Relaxed surfaces of V3C (Cmcm)

Miller indices refer to the conventional cell with roughly a = 3.0 Å, b = 8.5 Å, c = 6.8 Å. A slab's termination, or an adsorbate's site, needn't be the most stable one. Unless it was free, the lattice is the bulk crystal's, which may come from another functional.

A (010) slab (6 C and 18 V atoms), relaxed in r2SCAN:
24
Lattice="2.9794 0 0 0 6.797 0 0 0 27.1419" pbc="T T F"
C 0 5.098 7.723
V 1.49 3.756 7.964
V 1.49 6.44 7.964
V 0 1.699 9.054
V 0 5.098 9.823
V 1.49 0.391 10.58
V 1.49 3.008 10.58
C 0 1.699 11.426
C 1.49 5.098 11.541
V 0 3.777 12.306
V 0 6.418 12.306
V 1.49 1.699 13.187
V 1.49 5.098 13.955
V 0 0.379 14.835
V 0 3.02 14.835
C 1.49 1.699 15.601
C 0 5.098 15.716
V 1.49 3.789 16.561
V 1.49 6.406 16.561
V 0 1.699 17.319
V 0 5.098 18.088
V 1.49 0.357 19.178
V 1.49 3.041 19.178
C 0 1.699 19.418

A (021) slab (6 C and 18 V atoms), relaxed in r2SCAN:
24
Lattice="2.9794 0 0 1.4897 8.0087 0 0 0 24.216" pbc="T T F"
V 2.979 5.64 7.548
V 1.49 7.88 7.482
V 1.49 1.924 7.941
C 1.49 4.372 7.986
V 2.979 3.461 9.024
C 2.979 1.269 9.367
V 2.979 7.733 9.385
V 1.49 5.559 9.797
V 1.49 2.182 10.851
V 1.49 7.976 11.244
C 2.979 6.447 11.294
V 2.979 4.193 11.574
V 1.49 5.719 12.642
C 1.49 3.465 12.922
V 2.979 1.936 12.972
V 2.979 7.731 13.365
V 2.979 4.354 14.419
C 2.979 0.634 14.849
V 1.49 2.179 14.831
V 1.49 6.452 15.192
C 2.979 5.541 16.23
V 2.979 7.988 16.275
V 2.979 2.032 16.734
V 1.49 4.273 16.668

A (041) slab (12 C and 36 V atoms), relaxed in r2SCAN with the first 18 atoms held:
48
Lattice="2.9794 0 0 1.4897 14.2385 0 0 0 26.4451" pbc="T T F"
V 2.979 13.524 11.077
C 1.49 1.546 11.324
V 1.49 8.764 11.641
V 2.979 3.033 11.681
V 1.49 5.285 11.899
V 2.979 11.016 11.859
C 1.49 12.503 12.215
V 2.979 0.525 12.462
V 2.979 7.035 13.099
C 2.979 9.296 13.346
V 1.49 2.275 13.662
V 1.49 10.782 13.703
V 2.979 4.527 13.881
V 2.979 13.034 13.921
C 1.49 6.014 14.237
V 1.49 8.275 14.484
V 2.979 0.545 15.121
C 2.979 2.806 15.368
V 1.49 1.621 7.605
C 2.979 0.27 7.66
V 2.979 7.63 7.827
V 1.49 9.914 7.868
V 2.979 3.938 8.003
V 2.979 13.277 8.23
C 2.979 11.255 8.483
V 1.49 5.786 8.975
C 1.49 8.076 9.275
V 2.979 0.981 9.667
V 2.979 9.546 9.688
V 1.49 3.276 9.812
V 1.49 11.868 9.895
C 2.979 4.792 10.208
V 2.979 7.016 10.438
V 1.49 4.312 15.732
V 2.979 10.082 15.685
V 2.979 6.495 15.89
V 1.49 12.287 15.979
C 2.979 13.787 16.313
V 1.49 1.793 16.544
V 1.49 8.332 17.15
C 1.49 10.564 17.34
V 2.979 3.594 17.597
V 2.979 0.156 17.821
V 2.979 12.139 17.827
C 2.979 7.163 17.949
V 1.49 5.844 18.125
V 2.979 9.5 18.491
V 1.49 2.399 19.049

A (131) slab (12 C and 36 V atoms), relaxed in r2SCAN:
48
Lattice="6.1574 0 0 2.1625 7.0993 0 0 0 25.9166" pbc="T T F"
V 4.225 6.882 7.404
V 4.261 0.959 8.045
V 2.084 2.375 8.038
V 5.883 3.155 8.067
C 0.587 0.972 8.213
C 1.533 4.379 8.189
V 3.67 4.425 8.436
V 5.929 5.531 8.758
V 2.028 6.293 9.016
V 2.119 0.353 9.793
V 6.059 1.703 10.011
V 3.777 2.485 10.037
C 5.431 3.855 10.008
C 4.447 0.286 10.054
V 1.539 3.797 10.273
V 3.771 4.999 10.789
V 6.037 5.673 11.184
V 2.102 6.857 11.728
V 3.888 1.082 11.972
V 1.632 1.874 12
C 3.248 3.265 11.955
C 4.432 6.795 12.025
V 5.55 3.22 12.213
V 1.622 4.392 12.769
V 3.876 5.073 13.148
V 6.104 6.245 13.704
V 1.703 0.492 13.917
V 5.605 1.284 13.944
C 1.065 2.67 13.892
C 2.249 6.2 13.961
V 3.395 2.608 14.188
V 5.618 3.792 14.732
V 1.727 4.466 15.127
V 3.958 5.668 15.643
V 3.433 0.663 15.906
C 5.045 2.08 15.863
C 6.224 5.61 15.908
V 7.878 6.98 15.879
V 1.216 2.013 16.124
V 3.47 3.172 16.901
V 5.726 3.934 17.159
V 1.828 5.04 17.48
C 2.748 1.394 17.704
C 3.964 5.086 17.728
V 5.771 6.311 17.849
V 5.231 1.407 17.871
V 3.413 7.091 17.879
V 1.272 2.583 18.513
